Relaxed structures: P-6m2 MoP(0001) on P-3m1 Ba3MgNb2O9(0001)

6 cells of MoP(0001) on 2 of Ba3MgNb2O9(0001), with [10-10] along [2-1-10]; the film is strained by +3.0% and +3.0% in the plane and −1.8% along its normal. The learned potential PET-MAD placed the film on the substrate, for up to three pairs of terminations. DFT then relaxed up to 6 Å on each side of the interface, with the rest of the substrate held and the rest of the film rigid, and the same atoms of each slab alone.

The interface (18 Ba, 6 Mg, 24 Mo, 12 Nb, 54 O and 24 P atoms), relaxed in r2SCAN+rVV10:
138
Lattice="-2.8809 4.9899 0 -8.6427 -4.9899 0 0 0 46.08" pbc="T T F"
Mg -8.639 -4.986 6.708
O -8.653 -3.245 7.288
O -10.013 -0.865 7.292
O -4.381 4.116 7.299
Ba -5.623 -3.243 7.381
O -7.236 -0.857 7.489
O -4.289 -0.863 7.516
Ba -3.035 1.574 7.477
O -5.78 1.703 7.52
Nb -2.906 -1.678 8.405
Nb -8.599 -1.635 8.389
O -7.219 -2.531 9.686
O -4.341 -2.504 9.731
O -8.677 0 9.687
Ba -5.766 -0.003 9.675
O -2.85 0.026 9.72
O -4.285 2.508 9.722
O -1.478 2.475 9.684
Ba -11.519 0.001 9.878
Nb -5.748 -3.317 10.986
Nb -2.885 1.662 10.974
O -7.163 -4.136 12.033
O -5.762 -1.708 12.033
O -7.241 0.854 12.033
O -4.282 0.854 12.033
O -1.479 0.854 12.033
O -2.881 3.282 12.033
Ba -8.643 -1.663 12.082
Ba -2.881 -1.663 12.082
Mg -5.762 0 13.262
Mg 0 0 13.262
Ba -5.762 -3.327 14.441
Ba -2.881 1.663 14.441
O -8.643 -3.282 14.491
O -10.044 -0.854 14.491
O -7.241 -0.854 14.491
O -4.282 -0.854 14.491
O -1.479 -0.854 14.491
O -5.762 1.708 14.491
Nb -8.643 -1.663 15.53
Nb -2.881 -1.663 15.53
O -7.202 -2.495 16.798
O -4.321 -2.495 16.798
O -8.643 0 16.798
Ba -5.762 0 16.798
O -2.881 0 16.798
Ba 0 0 16.798
O -4.321 2.495 16.798
O -1.44 2.495 16.798
Nb -5.762 -3.327 18.065
Nb -2.881 1.663 18.065
O -7.163 -4.136 19.104
O -5.762 -1.708 19.104
O -7.241 0.854 19.104
O -4.282 0.854 19.104
O -1.479 0.854 19.104
O -2.881 3.282 19.104
Ba -8.643 -1.663 19.154
Ba -2.881 -1.663 19.154
Mg -5.762 0 20.334
Mg 0 0 20.334
Ba -5.762 -3.327 21.513
Ba -2.881 1.663 21.513
O -8.643 -3.282 21.563
O -10.044 -0.854 21.563
O -7.241 -0.854 21.563
O -4.282 -0.854 21.563
O -1.479 -0.854 21.563
O -5.762 1.708 21.563
Nb -8.658 -1.666 22.596
Nb -5.747 3.331 22.612
Ba -5.743 0.014 23.712
O -4.264 2.559 23.845
O -7.155 -2.445 23.897
O -8.745 0.009 23.869
O -2.929 0.007 23.871
O -7.171 2.42 23.865
O -1.421 2.42 23.882
Ba -2.899 4.975 23.94
Nb -5.804 -3.349 25.168
Nb -2.843 1.679 25.21
Ba -8.704 -1.701 26.048
Ba -5.704 3.347 25.993
O -7.453 0.544 26.228
O -4.444 1.127 26.19
O -5.372 -1.8 26.285
O -2.626 3.199 26.339
O -7.2 -3.796 26.379
O -1.739 0.652 26.372
Mg -5.766 -0.035 26.852
Mo -7.534 -3.516 28.533
Mo -1.85 0.168 28.54
Mo -2.181 3.326 28.53
Mo -4.917 -1.826 28.625
Mo -7.749 0.193 28.619
Mo -4.685 1.664 28.626
P -8.689 -1.711 29.789
P -2.88 -1.61 29.885
P -5.771 -0.003 29.956
P -0.018 0.009 30.008
P -2.855 1.663 30.045
P -5.819 -3.327 30.127
Mo -7.74 -3.312 31.615
Mo -4.807 -1.64 31.626
Mo -7.708 -0.026 31.618
Mo -1.935 0.008 31.615
Mo -4.812 1.68 31.617
Mo -1.922 3.33 31.606
P -5.782 0.012 33.148
P -5.782 -3.326 33.153
P -8.667 -1.657 33.161
P -2.894 -1.658 33.155
P -0.017 -0.001 33.167
P -2.899 1.674 33.162
Mo -7.701 -3.32 34.722
Mo -4.82 -1.657 34.722
Mo -7.701 0.006 34.722
Mo -1.939 0.006 34.722
Mo -4.82 1.669 34.722
Mo -1.939 3.333 34.722
P -5.781 -3.32 36.285
P -8.661 -1.657 36.285
P -2.9 -1.657 36.285
P -5.781 0.006 36.285
P -0.019 0.006 36.285
P -2.9 1.67 36.285
Mo -7.702 -3.326 37.858
Mo -4.821 -1.663 37.858
Mo -7.702 0 37.858
Mo -1.94 0 37.858
Mo -4.821 1.664 37.858
Mo -1.94 3.327 37.858
P -5.782 -3.329 39.382
P -8.663 -1.666 39.382
P -2.901 -1.666 39.382
P -5.782 -0.002 39.382
P -0.02 -0.002 39.382
P -2.901 1.661 39.382

The slab of P-3m1 Ba3MgNb2O9(0001) alone (18 Ba, 6 Mg, 12 Nb and 54 O atoms), relaxed in r2SCAN+rVV10:
90
Lattice="-2.8809 4.9899 0 -8.6427 -4.9899 0 0 0 33.6" pbc="T T F"
Mg -8.639 -4.986 6.724
O -8.653 -3.245 7.304
O -10.013 -0.865 7.308
O -4.381 4.116 7.315
Ba -5.623 -3.243 7.397
O -7.236 -0.857 7.505
O -4.289 -0.863 7.532
Ba -3.035 1.574 7.492
O -5.78 1.703 7.536
Nb -2.906 -1.678 8.421
Nb -8.599 -1.635 8.405
O -7.219 -2.531 9.702
O -4.341 -2.504 9.747
O -8.677 0 9.703
Ba -5.766 -0.003 9.691
O -2.85 0.026 9.735
O -4.285 2.508 9.738
O -1.478 2.475 9.699
Ba -11.519 0.001 9.894
Nb -5.748 -3.317 11.002
Nb -2.885 1.662 10.989
O -7.163 -4.136 12.048
O -5.762 -1.708 12.048
O -7.241 0.854 12.048
O -4.282 0.854 12.048
O -1.479 0.854 12.048
O -2.881 3.282 12.048
Ba -8.643 -1.663 12.098
Ba -2.881 -1.663 12.098
Mg -5.762 0 13.277
Mg 0 0 13.277
O -8.643 -3.282 14.507
Ba -5.762 -3.327 14.457
O -10.044 -0.854 14.507
O -7.241 -0.854 14.507
O -4.282 -0.854 14.507
O -1.479 -0.854 14.507
O -5.762 1.708 14.507
Ba -2.881 1.663 14.457
Nb -8.643 -1.663 15.546
Nb -2.881 -1.663 15.546
O -7.202 -2.495 16.813
O -4.321 -2.495 16.813
O -8.643 0 16.813
Ba -5.762 0 16.813
O -2.881 0 16.813
Ba 0 0 16.813
O -4.321 2.495 16.813
O -1.44 2.495 16.813
Nb -5.762 -3.327 18.081
Nb -2.881 1.663 18.081
O -7.163 -4.136 19.12
O -5.762 -1.708 19.12
O -7.241 0.854 19.12
O -4.282 0.854 19.12
O -1.479 0.854 19.12
O -2.881 3.282 19.12
Ba -8.643 -1.663 19.17
Ba -2.881 -1.663 19.17
Mg -5.762 0 20.349
Mg 0 0 20.349
Ba -5.762 -3.327 21.529
Ba -2.881 1.663 21.529
O -8.643 -3.282 21.578
O -10.044 -0.854 21.578
O -7.241 -0.854 21.578
O -4.282 -0.854 21.578
O -1.479 -0.854 21.578
O -5.762 1.708 21.578
Nb -8.654 -1.67 22.622
Nb -2.876 -1.66 22.632
Ba -5.762 -0.001 23.741
Ba -8.638 -4.983 23.934
O -10.055 -2.506 23.876
O -7.17 -2.418 23.933
O -8.652 0.006 23.907
O -2.934 -0.026 23.889
O -7.157 2.486 23.928
O -4.346 2.497 23.883
Nb -8.669 1.625 25.223
Nb -2.864 1.683 25.205
O -7.213 -4.043 26.116
Ba -2.726 -1.571 26.131
O -1.514 0.824 26.107
O -2.826 3.292 26.092
Ba -8.773 -1.754 26.219
O -7.322 0.678 26.272
O -4.315 0.928 26.293
O -5.582 -1.788 26.352
Mg -5.756 -0.044 26.901

The strained slab of P-6m2 MoP(0001) alone (24 Mo and 24 P atoms), relaxed in r2SCAN+rVV10:
48
Lattice="-2.8809 4.9899 0 -8.6427 -4.9899 0 0 0 24" pbc="T T F"
Mo -7.702 -3.326 6.652
Mo -4.82 -1.665 6.652
Mo -7.7 -0.004 6.652
Mo -1.94 0 6.652
Mo -4.818 1.659 6.652
Mo -1.938 3.322 6.652
P -5.779 -3.331 8
P -8.66 -1.666 8.002
P -2.897 -1.667 8
P -5.779 -0.004 8.002
P -0.017 -0.003 7.999
P -2.898 1.66 8.003
Mo -7.702 -3.326 9.655
Mo -4.822 -1.662 9.655
Mo -7.703 0.002 9.655
Mo -1.94 0.001 9.655
Mo -4.822 1.665 9.655
Mo -1.941 3.328 9.655
P -5.782 -3.326 11.197
P -8.662 -1.663 11.197
P -2.901 -1.663 11.197
P -5.781 0 11.197
P -0.02 0.001 11.197
P -2.901 1.664 11.197
Mo -7.702 -3.326 12.763
Mo -4.821 -1.663 12.763
Mo -7.702 0 12.763
Mo -1.94 0 12.763
Mo -4.821 1.663 12.763
Mo -1.94 3.327 12.763
P -5.782 -3.326 14.326
P -8.662 -1.663 14.326
P -2.901 -1.663 14.326
P -5.782 0 14.326
P -0.02 0 14.326
P -2.901 1.664 14.326
Mo -7.703 -3.332 15.899
Mo -4.822 -1.669 15.899
Mo -7.703 -0.005 15.899
Mo -1.941 -0.006 15.899
Mo -4.822 1.658 15.899
Mo -1.941 3.321 15.899
P -5.783 -3.335 17.423
P -8.664 -1.672 17.423
P -2.902 -1.672 17.423
P -5.783 -0.008 17.423
P -0.021 -0.008 17.423
P -2.902 1.655 17.423

The interface (18 Ba, 6 Mg, 24 Mo, 12 Nb, 54 O and 24 P atoms), relaxed in r2SCAN+rVV10:
138
Lattice="-2.8809 4.9899 0 -8.6427 -4.9899 0 0 0 48" pbc="T T F"
Mg -8.639 -4.986 7.352
O -8.653 -3.245 7.932
O -10.013 -0.865 7.936
O -4.381 4.116 7.943
Ba -5.623 -3.243 8.025
O -7.236 -0.857 8.133
Ba -3.035 1.574 8.121
O -4.289 -0.863 8.16
O -5.78 1.703 8.164
Nb -2.906 -1.678 9.049
Nb -8.599 -1.635 9.033
O -7.219 -2.531 10.33
O -8.677 0 10.331
Ba -5.766 -0.003 10.319
O -1.478 2.475 10.328
O -4.341 -2.504 10.375
O -2.85 0.026 10.364
O -4.285 2.508 10.366
Ba -11.519 0.001 10.522
Nb -5.748 -3.317 11.63
Nb -2.885 1.662 11.618
O -7.163 -4.136 12.677
Ba -8.643 -1.663 12.726
O -5.762 -1.708 12.677
Ba -2.881 -1.663 12.726
O -7.241 0.854 12.677
O -4.282 0.854 12.677
O -1.479 0.854 12.677
O -2.881 3.282 12.677
Mg -5.762 0 13.906
Mg 0 0 13.906
O -8.643 -3.282 15.135
Ba -5.762 -3.327 15.085
O -10.044 -0.854 15.135
O -7.241 -0.854 15.135
O -4.282 -0.854 15.135
O -1.479 -0.854 15.135
O -5.762 1.708 15.135
Ba -2.881 1.663 15.085
Nb -8.643 -1.663 16.174
Nb -2.881 -1.663 16.174
O -7.202 -2.495 17.442
O -4.321 -2.495 17.442
O -8.643 0 17.442
Ba -5.762 0 17.442
O -2.881 0 17.442
Ba 0 0 17.442
O -4.321 2.495 17.442
O -1.44 2.495 17.442
Nb -5.762 -3.327 18.709
Nb -2.881 1.663 18.709
O -7.163 -4.136 19.748
O -5.762 -1.708 19.748
O -7.241 0.854 19.748
O -4.282 0.854 19.748
O -1.479 0.854 19.748
O -2.881 3.282 19.748
Ba -8.643 -1.663 19.798
Ba -2.881 -1.663 19.798
Mg -5.762 0 20.977
Mg 0 0 20.977
O -8.643 -3.282 22.207
Ba -5.762 -3.327 22.157
O -10.044 -0.854 22.207
O -7.241 -0.854 22.207
O -4.282 -0.854 22.207
O -1.479 -0.854 22.207
O -5.762 1.708 22.207
Ba -2.881 1.663 22.157
Nb -8.652 -1.667 23.247
Nb -5.755 3.328 23.255
Ba -5.758 -0.005 24.43
O -10.062 -2.512 24.527
O -8.681 0.005 24.523
O -2.911 -0.018 24.527
O -7.161 2.473 24.526
O -4.321 2.519 24.504
Ba -8.645 -4.982 24.595
O -7.184 -2.447 24.552
Nb -8.65 1.635 25.834
Nb -2.879 1.682 25.837
O -7.18 -4.002 26.823
O -5.549 -1.718 26.847
Ba -2.776 -1.598 26.802
O -7.289 0.664 26.801
O -1.561 0.804 26.816
O -4.39 0.951 26.811
O -2.82 3.283 26.777
Ba -8.74 -1.729 26.854
Mg -5.76 -0.026 27.704
P -6.712 -1.729 29.683
P -9.594 0.004 29.655
P -3.785 -0.02 29.688
P -0.957 1.587 29.66
P -6.731 1.663 29.682
P -3.774 3.285 29.661
Mo -8.646 -1.699 31.156
Mo -11.499 -0.037 31.159
Mo -5.744 -0.024 31.156
Mo -8.633 1.63 31.176
Mo -2.85 1.638 31.173
Mo -5.717 3.299 31.174
P -9.576 -3.358 32.771
P -6.713 -1.69 32.76
P -9.581 -0.04 32.767
P -3.819 -0.037 32.766
P -6.695 1.634 32.763
P -3.816 3.296 32.777
Mo -8.623 -1.693 34.31
Mo -11.502 -0.027 34.307
Mo -5.743 -0.03 34.305
Mo -8.624 1.636 34.305
Mo -2.86 1.633 34.309
Mo -5.741 3.297 34.311
P -9.583 -3.355 35.872
P -6.702 -1.692 35.872
P -9.583 -0.029 35.872
P -3.821 -0.029 35.872
P -6.702 1.635 35.872
P -3.821 3.298 35.872
Mo -8.622 -1.692 37.424
Mo -11.503 -0.029 37.424
Mo -5.741 -0.028 37.424
Mo -8.622 1.635 37.424
Mo -2.86 1.635 37.424
Mo -5.741 3.298 37.424
P -9.582 -3.354 39.066
P -6.701 -1.691 39.066
P -9.582 -0.027 39.066
P -3.82 -0.027 39.066
P -6.701 1.636 39.066
P -3.82 3.299 39.066
Mo -8.62 -1.691 40.448
Mo -11.501 -0.028 40.448
Mo -5.739 -0.028 40.448
Mo -8.62 1.635 40.448
Mo -2.859 1.635 40.448
Mo -5.739 3.299 40.448

The strained slab of P-6m2 MoP(0001) alone (24 Mo and 24 P atoms), relaxed in r2SCAN+rVV10:
48
Lattice="-2.8809 4.9899 0 -8.6427 -4.9899 0 0 0 24" pbc="T T F"
P -9.57 -3.36 6.624
P -6.689 -1.696 6.623
P -9.57 -0.033 6.623
P -3.808 -0.033 6.624
P -6.689 1.63 6.623
P -3.808 3.294 6.624
Mo -8.611 -1.692 8.119
Mo -11.492 -0.029 8.119
Mo -5.73 -0.029 8.119
Mo -8.611 1.634 8.119
Mo -2.85 1.634 8.119
Mo -5.73 3.298 8.119
P -9.57 -3.357 9.728
P -6.689 -1.694 9.728
P -9.57 -0.031 9.728
P -3.808 -0.031 9.728
P -6.689 1.633 9.728
P -3.808 3.296 9.728
Mo -8.612 -1.691 11.267
Mo -11.493 -0.027 11.267
Mo -5.731 -0.027 11.267
Mo -8.612 1.636 11.267
Mo -2.85 1.636 11.267
Mo -5.731 3.299 11.267
P -9.572 -3.353 12.831
P -6.691 -1.69 12.831
P -9.572 -0.027 12.831
P -3.811 -0.027 12.831
P -6.691 1.637 12.831
P -3.811 3.3 12.831
Mo -8.611 -1.69 14.383
Mo -11.492 -0.027 14.383
Mo -5.73 -0.026 14.383
Mo -8.611 1.637 14.383
Mo -2.85 1.637 14.383
Mo -5.73 3.3 14.383
P -9.571 -3.352 16.025
P -6.69 -1.689 16.025
P -9.571 -0.025 16.025
P -3.809 -0.025 16.025
P -6.69 1.638 16.025
P -3.809 3.301 16.025
Mo -8.61 -1.689 17.407
Mo -11.49 -0.026 17.407
Mo -5.729 -0.026 17.407
Mo -8.61 1.637 17.407
Mo -2.848 1.637 17.407
Mo -5.729 3.301 17.407
